Relaxed structures from a DFT study of the gas-phase addition MoO2F2 + HCl → MoO(OH)ClF2

They can include metastable forms and fragments. Learned potentials proposed many of the starting structures.

A free molecule (1 Cl, 2 F, 1 H, 1 Mo and 2 O atoms, singlet), relaxed in ωB97X-D3(BJ):
7
pbc="F F F"
Mo -0.25 0.208 0.228
Cl 1.825 0.106 1.189
F -0.142 2.005 0.642
F -1.157 0.823 -1.265
O 0.185 -1.316 -0.717
H 0.865 -1.452 -1.389
O -1.326 -0.373 1.313
